Relaxed structures: P63mc ZnS(10-10) [4H polytype] on Pmn21 Cu2CdGeS4(010)

2 cells of ZnS(10-10) on 2 of Cu2CdGeS4(010), with [1-210] along [100]; the film is strained by +1.1% and +1.0% in the plane and −0.8% along its normal. The learned potential PET-MAD placed the film on the substrate, for up to three pairs of terminations. DFT then relaxed up to 6 Å on each side of the interface, with the rest of the substrate held and the rest of the film rigid, and the same atoms of each slab alone.

The interface (16 Cd, 32 Cu, 16 Ge, 112 S and 48 Zn atoms), relaxed in r2SCAN+rVV10:
224
Lattice="0 7.665 0 -12.5565 0 0 0 0 60.48" pbc="T T F"
S -11.72 1.771 7.916
S -5.442 1.771 7.916
S -11.716 5.896 7.918
S -5.438 5.896 7.918
Cu -9.647 1.886 8.663
Cu -3.368 1.886 8.663
Cu -9.644 5.775 8.666
Cu -3.366 5.775 8.666
S -8.484 7.663 8.775
S -2.206 7.663 8.775
Ge -12.503 0 9.004
Ge -6.225 0 9.004
Cd -12.449 3.834 9.18
Cd -6.17 3.834 9.18
S -8.747 3.831 9.271
S -2.468 3.831 9.271
S -11.927 0.004 11.202
S -5.648 0.004 11.202
Cd -9.377 7.664 11.206
Cd -3.099 7.664 11.206
Ge -9.383 3.832 11.427
Ge -3.105 3.832 11.427
S -11.614 3.834 11.589
S -5.336 3.834 11.589
Cu -12.527 1.886 12.337
Cu -6.249 1.886 12.337
Cu -12.528 5.787 12.335
Cu -6.25 5.787 12.335
S -8.525 2.065 12.475
S -2.246 2.065 12.475
S -8.525 5.601 12.475
S -2.246 5.601 12.475
S -11.664 1.768 14.469
S -5.385 1.768 14.469
S -11.664 5.897 14.469
S -5.385 5.897 14.469
Cu -9.395 1.925 14.607
Cu -3.117 1.925 14.607
Cu -9.395 5.74 14.607
Cu -3.117 5.74 14.607
S -8.455 0 15.387
S -2.177 0 15.387
Ge -12.494 0 15.564
Ge -6.216 0 15.564
Cd -12.51 3.833 15.703
S -8.772 3.833 15.722
Cd -6.231 3.833 15.703
S -2.494 3.833 15.722
S -11.911 0 17.731
S -5.633 0 17.731
Cd -9.371 0 17.75
Cd -3.092 0 17.75
Ge -9.355 3.833 17.89
Ge -3.076 3.833 17.89
S -11.594 3.833 18.066
S -5.316 3.833 18.066
Cu -12.534 1.908 18.846
Cu -6.256 1.908 18.846
Cu -12.534 5.757 18.846
Cu -6.256 5.757 18.846
S -8.525 2.065 18.984
S -2.246 2.065 18.984
S -8.525 5.601 18.984
S -2.246 5.601 18.984
S -11.664 1.768 20.978
S -5.385 1.768 20.978
S -11.664 5.897 20.978
S -5.385 5.897 20.978
Cu -9.395 1.925 21.116
Cu -3.117 1.925 21.116
Cu -9.395 5.74 21.116
Cu -3.117 5.74 21.116
S -8.455 0 21.896
S -2.177 0 21.896
Ge -12.494 0 22.073
Ge -6.216 0 22.073
Cd -12.51 3.833 22.212
S -8.772 3.833 22.231
Cd -6.231 3.833 22.212
S -2.494 3.833 22.231
S -11.911 0 24.24
S -5.633 0 24.24
Cd -9.371 0 24.259
Cd -3.092 0 24.259
Ge -9.355 3.833 24.399
Ge -3.076 3.833 24.399
S -11.594 3.833 24.575
S -5.316 3.833 24.575
Cu -12.534 1.908 25.355
Cu -6.256 1.908 25.355
Cu -12.534 5.757 25.355
Cu -6.256 5.757 25.355
S -8.525 2.065 25.493
S -2.246 2.065 25.493
S -8.525 5.601 25.493
S -2.246 5.601 25.493
S -11.672 1.791 27.495
S -5.385 1.76 27.482
S -11.672 5.872 27.495
S -5.385 5.901 27.482
Cu -9.396 1.925 27.62
Cu -3.121 1.94 27.618
Cu -9.396 5.736 27.62
Cu -3.121 5.723 27.619
S -8.469 7.664 28.376
S -2.176 7.664 28.36
Ge -12.492 7.664 28.546
Cd -6.314 3.831 28.627
Ge -6.24 7.663 28.584
S -8.833 3.831 28.748
S -2.449 3.831 28.713
Cd -12.445 3.831 28.839
Cd -3.224 0.002 30.644
S -11.828 7.663 30.706
Cd -9.215 0 30.806
Ge -3.17 3.832 30.824
S -5.702 7.662 30.768
Ge -9.25 3.832 30.98
S -5.371 3.83 30.976
Cu -0.102 1.951 31.342
S -11.546 3.831 31.267
Cu -0.104 5.71 31.34
Cu -6.284 1.945 31.898
S -2.257 2.032 31.874
S -2.258 5.633 31.873
Cu -6.284 5.714 31.897
S -8.546 2.051 32.049
S -8.546 5.612 32.049
S -5.403 1.894 34.017
S -5.403 5.764 34.017
Zn -3.155 1.943 34.112
Zn -3.155 5.718 34.111
S -8.522 3.831 35.033
Zn -6.248 3.829 35.037
S -8.528 7.663 34.965
S -2.225 7.662 35.028
S -2.224 3.83 35.108
Zn -6.248 7.661 35.077
Zn -0.012 3.828 35.538
Zn -0.034 7.66 35.553
S -11.543 1.907 36.12
Zn -9.03 1.903 36.088
S -11.543 5.749 36.121
Zn -9.03 5.758 36.088
S -5.347 3.829 37.264
Zn -3.051 3.83 37.332
S -5.345 7.662 37.277
Zn -3.045 7.663 37.287
Zn -6.121 1.918 38.347
S -2.155 1.906 38.32
Zn -6.121 5.741 38.347
S -2.155 5.754 38.32
Zn -12.366 1.908 38.359
S -8.453 1.915 38.365
Zn -12.366 5.741 38.359
S -8.452 5.755 38.365
Zn -9.227 0.004 39.414
S -11.571 3.825 39.406
Zn -9.227 3.837 39.414
S -11.571 7.657 39.406
S -5.292 1.908 40.532
Zn -2.95 1.918 40.525
S -5.292 5.74 40.532
Zn -2.95 5.751 40.525
S -8.429 0.003 41.605
S -2.15 0.001 41.597
Zn -12.367 3.82 41.598
S -8.429 3.836 41.605
Zn -6.088 3.821 41.602
S -2.15 3.834 41.597
Zn -12.367 7.653 41.598
Zn -6.088 7.653 41.602
S -11.571 1.908 42.669
Zn -9.227 1.921 42.677
S -11.571 5.741 42.669
Zn -9.227 5.753 42.677
Zn -2.95 0.002 43.787
S -5.292 3.824 43.794
Zn -2.95 3.834 43.787
S -5.292 7.657 43.794
Zn -12.367 1.904 44.86
S -8.429 1.919 44.868
Zn -6.088 1.905 44.864
S -2.15 1.918 44.859
Zn -12.367 5.737 44.86
Zn -6.088 5.737 44.864
S -8.429 5.752 44.868
S -2.15 5.75 44.859
Zn -9.227 0.004 45.939
S -11.571 3.825 45.931
Zn -9.227 3.837 45.939
S -11.571 7.657 45.931
Zn -2.95 1.918 47.049
Zn -2.95 5.751 47.049
S -5.292 1.908 47.056
S -5.292 5.74 47.056
S -2.171 0.001 48.105
Zn -12.388 3.828 48.124
S -8.441 3.83 48.143
Zn -6.099 3.825 48.079
S -2.171 3.833 48.105
Zn -12.388 7.661 48.124
S -8.441 7.662 48.143
Zn -6.099 7.657 48.079
Zn -9.352 1.914 49.121
Zn -9.352 5.747 49.121
S -11.648 1.912 49.237
S -11.648 5.744 49.237
S -5.265 3.83 50.299
S -5.265 7.662 50.299
Zn -2.72 3.828 50.389
Zn -2.72 7.661 50.389
Zn -6.301 1.913 50.838
Zn -6.301 5.746 50.838
S -8.487 1.914 51.404
S -8.487 5.746 51.404
Zn -12.543 1.909 51.547
S -2.275 1.912 51.5
Zn -12.543 5.741 51.547
S -2.275 5.745 51.5
Zn -9.664 3.831 51.924
Zn -9.664 7.663 51.924
S -11.719 3.825 52.581
S -11.719 7.658 52.581

The strained slab of P63mc ZnS(10-10) [4H polytype] alone (48 S and 48 Zn atoms), relaxed in r2SCAN+rVV10:
96
Lattice="0 7.665 0 -12.5565 0 0 0 0 32" pbc="T T F"
S -5.436 1.91 6.649
S -5.434 5.742 6.65
Zn -3.38 1.914 7.309
Zn -3.379 5.747 7.308
S -8.547 3.828 7.735
Zn -6.259 3.826 7.683
S -8.547 7.661 7.735
Zn -6.259 7.658 7.683
S -2.204 3.83 7.831
S -2.204 7.662 7.831
Zn -0.016 3.83 8.397
Zn -0.016 7.662 8.397
Zn -8.992 1.913 8.844
Zn -8.992 5.745 8.844
S -11.538 1.913 8.937
S -11.538 5.746 8.937
S -5.364 3.828 9.994
S -5.364 7.661 9.994
Zn -3.069 3.83 10.111
Zn -3.069 7.663 10.111
S -8.445 1.919 11.13
Zn -6.105 1.912 11.103
S -2.159 1.913 11.094
Zn -6.105 5.745 11.103
S -2.159 5.746 11.094
S -8.445 5.751 11.13
Zn -12.373 1.909 11.151
Zn -12.373 5.741 11.151
Zn -9.222 0.004 12.184
S -11.565 3.824 12.176
Zn -9.222 3.837 12.184
S -11.565 7.657 12.176
S -5.287 1.908 13.301
Zn -2.944 1.918 13.294
S -5.287 5.74 13.301
Zn -2.944 5.75 13.294
S -8.423 0.003 14.375
S -2.145 0.001 14.366
Zn -12.361 3.82 14.367
S -8.423 3.836 14.375
Zn -6.083 3.821 14.371
S -2.145 3.834 14.366
Zn -12.361 7.653 14.367
Zn -6.083 7.653 14.371
S -11.565 1.908 15.438
Zn -9.222 1.921 15.446
S -11.565 5.74 15.438
Zn -9.222 5.753 15.446
Zn -2.944 0.002 16.557
S -5.287 3.824 16.564
Zn -2.944 3.834 16.557
S -5.287 7.657 16.564
Zn -12.361 1.904 17.63
S -8.423 1.919 17.637
Zn -6.083 1.904 17.634
S -2.145 1.918 17.629
Zn -12.361 5.737 17.63
Zn -6.083 5.737 17.634
S -8.423 5.752 17.637
S -2.145 5.75 17.629
Zn -9.222 0.004 18.709
S -11.565 3.824 18.701
Zn -9.222 3.837 18.709
S -11.565 7.657 18.701
S -5.287 1.908 19.826
Zn -2.944 1.918 19.819
S -5.287 5.74 19.826
Zn -2.944 5.75 19.819
Zn -6.093 3.825 20.849
Zn -6.093 7.657 20.849
S -2.166 0 20.875
Zn -12.382 3.828 20.893
S -8.435 3.829 20.912
S -2.166 3.833 20.875
Zn -12.382 7.66 20.893
S -8.435 7.662 20.912
Zn -9.346 1.914 21.891
Zn -9.346 5.746 21.891
S -11.642 1.911 22.007
S -11.642 5.744 22.007
S -5.26 3.829 23.069
S -5.26 7.662 23.069
Zn -2.714 3.828 23.158
Zn -2.714 7.661 23.158
Zn -6.295 1.913 23.607
Zn -6.295 5.745 23.607
S -8.481 1.914 24.174
S -8.481 5.746 24.174
Zn -12.537 1.909 24.317
S -2.27 1.912 24.269
Zn -12.537 5.741 24.317
S -2.27 5.744 24.269
Zn -9.658 3.83 24.693
Zn -9.658 7.663 24.693
S -11.714 3.825 25.351
S -11.714 7.657 25.351
